Relaxed structures from a DFT study of gaseous Nb(NMe2)2; name: bis(dimethylamido)niobium

They can include metastable forms and fragments. An ion may have rearranged or come apart. Learned potentials proposed many of the starting structures.

The neutral form of Nb(NMe2)2 (4 C, 12 H, 2 N and 1 Nb atoms, quartet), relaxed in ωB97X-D3(BJ):
19
pbc="F F F"
Nb -0.358 0.385 -0.487
C 0.478 -2.71 -0.683
N -0.206 -1.497 -1.052
C -1.181 -1.646 -2.117
H 1.192 -2.505 0.129
H -0.226 -3.49 -0.332
H 1.045 -3.133 -1.536
H -0.723 -1.975 -3.07
H -1.667 -0.664 -2.325
H -1.997 -2.348 -1.858
C 0.025 2.875 0.566
N 0.199 1.511 1.032
C 0.764 1.389 2.351
H -0.407 2.871 -0.462
H 0.98 3.431 0.5
H -0.677 3.454 1.197
H 0.129 1.88 3.114
H 0.857 0.326 2.621
H 1.771 1.847 2.411

The cation of Nb(NMe2)2 (4 C, 12 H, 2 N and 1 Nb atoms, charge +1, triplet), relaxed in ωB97X-D3(BJ):
19
pbc="F F F"
Nb -0.893 0.473 -0.461
C 0.278 -2.42 -0.252
N -0.442 -1.32 -0.872
C -0.981 -1.577 -2.208
H 0.629 -2.119 0.745
H -0.381 -3.297 -0.145
H 1.148 -2.704 -0.866
H -0.184 -1.803 -2.934
H -1.509 -0.671 -2.591
H -1.718 -2.396 -2.196
C -0.105 2.82 0.604
N 0.1 1.395 0.862
C 0.976 1.067 1.975
H -0.78 2.959 -0.275
H 0.839 3.331 0.355
H -0.586 3.321 1.46
H 0.576 1.488 2.913
H 1.05 -0.024 2.082
H 1.984 1.478 1.805

The anion of Nb(NMe2)2 (4 C, 12 H, 2 N and 1 Nb atoms, charge -1, triplet), relaxed in ωB97X-D3(BJ):
19
pbc="F F F"
Nb -0.474 0.365 -0.422
C 0.661 -2.588 -0.96
N -0.268 -1.508 -1.122
C -1.438 -1.865 -1.894
H 1.526 -2.251 -0.367
H 0.209 -3.461 -0.436
H 1.044 -2.959 -1.937
H -1.183 -2.168 -2.933
H -2.121 -0.993 -1.974
H -2.024 -2.688 -1.431
C 0.029 2.954 0.632
N 0.178 1.576 1.045
C 0.842 1.426 2.306
H -0.476 3.002 -0.355
H 1.005 3.476 0.517
H -0.593 3.544 1.34
H 0.287 1.927 3.132
H 0.927 0.357 2.56
H 1.87 1.856 2.299
